Relaxed structures: amorphous Fe74P16B10

A learned potential made each cell by melting and quenching, and DFT then relaxed it at 0 K.

A cell of the glass, with its volume free (10 B, 74 Fe and 16 P atoms), relaxed in r2SCAN:
100
Lattice="10.3639 0 0 0 10.3639 0 0 0 10.3639" pbc="T T T"
P 3.551 3.987 0.327
Fe 1.26 9.224 0.276
P 9.694 8.091 0.428
Fe 3.793 9.852 0.503
Fe 4.354 6.088 0.607
P 6.625 6.21 0.565
Fe 4.164 1.867 0.81
Fe 10.198 3.369 1.008
Fe 1.732 5.278 0.994
P 2.636 7.519 0.968
P 9.7 1.05 1.09
P 6.185 10.125 1.134
Fe 9.689 5.873 1.168
Fe 1.651 0.988 1.25
Fe 7.496 4.318 1.55
Fe 7.783 7.964 1.644
Fe 6.339 2.208 1.902
Fe 4.897 8.155 1.863
Fe 2.238 3.103 2.236
Fe 4.795 4.187 2.27
Fe 7.967 0.155 2.444
B 3.402 0.688 2.385
Fe 10.278 9.535 2.355
Fe 2.582 9.18 2.53
Fe 3.231 6.206 2.841
Fe 6.012 6.291 2.821
Fe 0.67 7.205 2.859
P 9.226 4.122 2.972
Fe 0.166 1.975 3.089
Fe 5.255 10.352 3.155
B 2.013 1.093 3.33
Fe 8.576 6.327 3.444
Fe 4.223 2.253 3.563
Fe 8.158 2.31 3.705
Fe 6.764 8.593 3.725
Fe 6.826 4.228 3.872
B 6.24 1.864 4.022
Fe 0.79 4.858 3.959
P 3.042 4.197 4.114
P 9.293 0.396 4.192
Fe 4.391 7.819 4.307
Fe 9.199 8.455 4.345
P 2.073 8.501 4.468
Fe 3.346 0.142 4.614
Fe 1.748 2.451 4.932
Fe 4.856 5.152 4.928
B 10.256 6.546 4.918
Fe 0.957 10.363 4.88
B 5.255 0.951 5.138
Fe 2.307 6.459 5.134
Fe 7.309 0.451 5.194
Fe 6.656 6.716 5.202
Fe 8.936 4.687 5.296
Fe 9.699 1.953 5.79
Fe 3.975 2.504 5.94
B 0.446 3.734 5.91
Fe 7.07 2.95 5.976
P 7.693 8.765 6.014
Fe 5.496 9.203 6.01
Fe 0.598 8.185 6.271
Fe 2.648 4.471 6.438
Fe 8.877 6.992 6.447
B 4.163 0.436 6.451
Fe 3.213 8.793 6.493
Fe 4.503 6.628 6.749
Fe 0.502 5.575 6.757
Fe 2.215 0.843 6.975
P 0.053 0.091 7.08
Fe 7.185 5.324 7.136
Fe 5.882 1.288 7.207
B 6.527 7.414 7.222
Fe 5.078 4.142 7.344
Fe 9.194 3.657 7.524
P 2.251 6.876 7.476
Fe 1.258 2.942 7.663
Fe 8.486 1.201 7.915
B 5.166 8.241 7.967
Fe 6.986 9.526 8.046
P 6.988 3.042 8.307
Fe 1.721 9.22 8.318
P 9.426 6.14 8.412
Fe 9.587 8.828 8.449
Fe 4.355 10.124 8.39
Fe 3.822 2.451 8.514
Fe 3.046 5.073 8.751
Fe 5.585 6.16 8.855
B 10.106 2.801 9.196
Fe 7.736 7.359 9.16
Fe 3.521 7.758 9.174
Fe 0.217 0.822 9.343
Fe 0.411 4.701 9.348
P 2.531 0.741 9.449
Fe 6.124 1.062 9.622
Fe 8.066 4.767 9.647
Fe 1.033 7.014 9.562
Fe 1.798 2.849 9.976
Fe 5.735 3.861 10.047
Fe 5.816 8.501 10.001
Fe 8.22 2.328 10.182
Fe 8.228 9.952 10.235

A cell of the glass, with its volume free (10 B, 74 Fe and 16 P atoms), relaxed in r2SCAN:
100
Lattice="10.3642 0 0 0 10.3642 0 0 0 10.3642" pbc="T T T"
Fe 7.013 6.018 0
P 7.059 3.773 0.212
Fe 1.021 7.162 0.17
Fe 7.722 8.663 0.394
B 7.946 0.575 0.467
Fe 0.63 4.614 0.47
Fe 5.182 8.105 0.506
Fe 4.757 4.392 0.562
Fe 5.878 0.022 1.088
B 9.687 0.806 1.113
Fe 1.557 0.734 1.241
B 2.711 4.248 1.194
Fe 2.637 8.802 1.203
Fe 3.132 6.356 1.319
Fe 10.065 9.079 1.281
Fe 8.923 2.694 1.363
Fe 6.465 2.139 1.569
Fe 9.309 6.6 1.602
Fe 3.756 2.237 1.65
B 7.193 7.085 1.749
Fe 1.355 3.026 2.123
Fe 5.381 6.236 2.14
Fe 7.577 4.855 2.218
Fe 8.193 0.04 2.432
P 9.845 4.412 2.432
P 1.261 7.487 2.35
B 8.249 8.303 2.482
Fe 4.018 10.341 2.608
P 4.009 7.986 2.837
Fe 6.202 8.608 2.933
Fe 10.311 1.286 3.088
P 7.889 2.219 3.209
Fe 3.582 4.364 3.185
Fe 1.408 5.462 3.204
Fe 1.656 9.52 3.37
Fe 5.223 2.596 3.541
Fe 9.896 7.898 3.631
Fe 2.407 1.532 3.818
P 5.85 4.823 3.808
Fe 6.287 0.46 3.88
Fe 7.518 6.687 3.876
Fe 9.526 5.504 4.432
Fe 1.201 3.563 4.66
Fe 7.384 3.609 4.707
Fe 4.746 6.481 4.681
Fe 2.462 7.265 4.691
Fe 8.143 9.096 4.698
P 10.243 10.018 4.689
B 3.429 2.997 4.791
Fe 4.151 9.147 4.901
Fe 8.469 1.205 5.072
Fe 4.439 1.158 5.303
B 1.084 5.811 5.346
P 9.425 3.554 5.542
P 6.292 7.967 5.458
Fe 2.912 4.807 5.614
B 6.511 1.872 5.709
Fe 2.06 10.262 5.662
Fe 0.373 7.834 5.788
Fe 0.389 1.699 5.95
Fe 5.141 3.601 5.893
Fe 6.634 5.724 6.063
Fe 6.185 10.039 6.309
Fe 2.752 2.206 6.626
Fe 8.466 7.497 6.552
Fe 9.962 5.469 6.847
P 2.409 8.456 6.875
P 4.525 5.539 7.023
Fe 4.539 7.761 6.992
Fe 9.945 9.996 6.951
Fe 7.734 3.25 7.081
Fe 7.882 0.813 7.34
Fe 2.142 6.195 7.295
Fe 3.914 10.2 7.48
Fe 5.512 1.808 7.57
Fe 1.13 3.585 7.995
P 7.86 5.679 7.955
P 9.764 1.874 8.076
Fe 3.79 3.772 8.219
Fe 0.428 8.094 8.167
P 8.308 9.035 8.289
Fe 1.643 0.781 8.379
B 3.613 1.644 8.525
Fe 6.116 4.319 8.494
Fe 6.583 7.628 8.458
B 4.828 8.761 8.846
P 0.515 5.729 8.884
Fe 6.332 10.182 9.084
Fe 9.067 4.142 9.188
Fe 4.627 6.365 9.175
Fe 2.948 8.034 9.158
Fe 7.737 2.033 9.393
Fe 9.575 0.046 9.532
Fe 9.05 7.054 9.484
Fe 2.62 5.242 9.652
Fe 5.18 2.177 9.899
P 1.301 9.435 9.875
Fe 2.571 2.689 10.032
Fe 3.717 0.097 10.078
Fe 0.201 2.26 10.138

A cell of the glass, with its volume free (10 B, 74 Fe and 16 P atoms), relaxed in r2SCAN:
100
Lattice="10.35 0 0 0 10.35 0 0 0 10.35" pbc="T T T"
Fe 7.482 3.255 0.063
Fe 0.262 3.87 0.137
Fe 4.422 0.212 0.29
Fe 9.724 9.518 0.447
Fe 4.695 7.942 0.55
Fe 8.28 0.933 0.634
P 10.25 6.017 0.631
Fe 1.375 7.809 0.573
Fe 4.906 3.034 0.799
Fe 6.762 9.4 0.833
B 6.381 4.633 1.038
Fe 0.809 1.446 1.066
P 2.441 3.147 1.126
Fe 6.763 6.597 1.309
P 6.162 1.247 1.364
Fe 1.985 5.407 1.393
P 9.225 2.751 1.498
Fe 8.931 7.616 1.474
Fe 4.431 5.431 1.632
P 2.987 9.331 1.596
Fe 8.468 4.838 1.807
Fe 2.988 1.165 2.126
B 8.545 9.57 2.123
Fe 0.862 9.258 2.539
Fe 9.601 0.869 2.724
Fe 4.986 9.782 2.7
Fe 0.748 3.36 2.752
P 5.227 7.234 2.788
Fe 2.949 7.43 2.816
Fe 0.278 6.423 2.936
Fe 3.564 3.599 2.991
Fe 6.282 4.319 3.141
Fe 7.115 8.377 3.086
Fe 5.413 2.05 3.229
P 8.284 6.53 3.312
Fe 7.274 0.447 3.351
Fe 8.192 2.753 3.666
Fe 1.24 1.014 4.028
B 3.52 1.568 4.046
Fe 2.276 5.465 3.953
Fe 9.418 8.775 4.062
B 1.418 7.79 4.19
Fe 2.946 9.549 4.167
B 0.493 4.659 4.325
Fe 8.91 4.83 4.522
Fe 4.67 5.694 4.527
Fe 5.025 8.263 4.725
B 10.197 2.992 4.782
Fe 2.025 3.122 4.847
B 6.61 2.244 4.981
Fe 9.375 0.755 5.112
Fe 4.522 3.191 5.122
P 7.055 9.294 5.088
Fe 5.199 0.465 5.19
Fe 7.16 6.924 5.299
Fe 10.343 6.751 5.377
Fe 6.719 4.434 5.644
Fe 2.933 6.959 5.71
Fe 1.057 9.232 5.749
B 3.031 4.724 5.821
Fe 2.972 1.019 5.921
Fe 8.507 2.903 6.177
B 5.116 6.985 6.281
Fe 0.689 4.532 6.38
Fe 8.711 8.462 6.52
Fe 7.363 0.609 6.618
Fe 0.62 1.983 6.608
Fe 3.687 9.052 6.613
Fe 5.755 2.319 6.904
Fe 8.792 5.532 6.945
Fe 4.73 4.941 7.085
P 9.793 0.059 7.187
Fe 3.048 3.042 7.206
Fe 6.06 8.915 7.216
Fe 6.686 6.386 7.587
P 1.903 7.804 7.568
Fe 1.847 0.177 7.808
Fe 2.525 5.596 7.77
Fe 4.429 0.56 7.98
Fe 6.969 3.998 8.145
Fe 4.415 7.294 8.251
P 8.081 1.869 8.412
P 1.271 3.552 8.438
Fe 9.422 3.645 8.358
P 8.75 7.396 8.501
Fe 0.164 8.777 8.495
Fe 0.283 6.028 8.65
P 4.805 3.058 8.83
Fe 8.095 9.766 8.878
Fe 10.234 1.355 9.085
Fe 3.095 9.018 9.322
B 5.44 9.336 9.257
Fe 6.241 1.146 9.384
Fe 6.783 7.738 9.51
Fe 5.494 5.439 9.641
Fe 2.635 1.662 9.66
Fe 3.074 4.207 9.666
Fe 8.204 5.532 9.757
P 3.182 6.418 10.043
P 1.329 10.119 10.046

A cell of the glass, with its volume free (10 B, 74 Fe and 16 P atoms), relaxed in r2SCAN:
100
Lattice="10.3894 0 0 0 10.3894 0 0 0 10.3894" pbc="T T T"
Fe 9.993 3.323 0.128
P 4.988 7.37 0.118
P 7.24 3.999 0.151
P 2.296 0.62 0.293
Fe 8.889 7.705 0.334
P 6.159 0.301 0.571
Fe 5.64 2.536 0.611
P 1.251 7.556 0.614
Fe 2.689 2.758 0.792
Fe 8.122 1.769 1.06
Fe 10.303 5.822 1.157
Fe 3.381 6.87 1.423
Fe 0.34 1.395 1.458
Fe 4.183 0.816 1.625
Fe 8.125 5.444 1.604
Fe 6.748 7.327 1.696
Fe 2.404 9.265 1.728
P 3.209 4.715 1.763
Fe 5.578 5.104 1.842
Fe 5.022 8.963 1.889
Fe 7.828 9.605 1.856
Fe 10.28 9.293 2.025
B 9.502 3.056 2.351
Fe 1.116 3.882 2.353
Fe 7.247 3.358 2.746
Fe 4.449 3.048 2.752
Fe 1.405 6.818 2.864
Fe 6.308 0.869 2.953
Fe 2.329 1.174 3.008
Fe 8.922 7.542 2.997
Fe 8.955 1.126 3.138
B 3.287 8.02 3.076
B 0.433 0.404 3.428
Fe 9.514 4.976 3.493
Fe 4.953 6.887 3.572
Fe 6.563 8.654 3.803
B 8.812 3.082 4.011
Fe 3.521 4.974 3.956
Fe 7.299 6.155 3.969
Fe 1.715 9.186 3.994
P 4.406 1.269 4.063
P 5.72 4.48 4.083
Fe 0.369 2.434 4.223
Fe 4.206 9.401 4.315
P 7.829 10.304 4.553
Fe 1.158 5.104 4.655
Fe 2.622 2.842 4.809
Fe 0.133 7.39 4.848
B 1.39 0.682 4.909
Fe 2.844 7.104 4.927
Fe 9.979 9.958 5.216
B 9.725 3.81 5.399
Fe 7.614 4.153 5.413
Fe 8.547 1.821 5.558
Fe 5.116 2.763 5.632
Fe 5.969 0.277 5.84
Fe 8.035 8.358 5.781
Fe 3.217 0.707 5.885
B 2.845 4.783 5.927
Fe 5.482 7.837 5.856
Fe 4.958 5.274 6.202
P 7.169 6.289 6.275
Fe 1.718 9.234 6.437
Fe 9.47 5.702 6.454
Fe 1.102 3.883 6.613
Fe 0.657 1.455 6.656
Fe 1.432 6.481 6.852
P 6.974 2.429 6.99
P 3.402 7.664 7.005
P 10.031 8.216 6.967
Fe 3.207 2.86 7.224
B 4.662 1.379 7.319
Fe 8.43 0.404 7.44
Fe 9.322 3.228 7.506
P 6.615 9.066 7.601
Fe 4.289 9.676 7.57
Fe 7.244 4.704 7.834
Fe 3.197 5.17 8.005
Fe 8.157 7.364 8.242
Fe 2.127 0.409 8.284
B 5.341 5.292 8.31
Fe 5.167 7.277 8.281
Fe 5.327 3.262 8.403
P 0.546 4.91 8.471
Fe 6.149 0.658 8.652
P 10.094 1.275 8.929
Fe 1.479 2.82 8.91
Fe 0.247 7.19 8.947
Fe 7.812 2.367 9.14
Fe 2.786 7.403 9.199
B 3.37 3.508 9.331
Fe 3.967 1.502 9.402
Fe 8.957 5.279 9.437
Fe 6.712 6.071 9.879
Fe 6.674 8.752 9.917
Fe 3.982 9.425 10.022
Fe 0.616 9.567 9.959
Fe 8.568 10.236 9.967
Fe 4.389 5.131 10.114
Fe 1.867 5.063 10.318
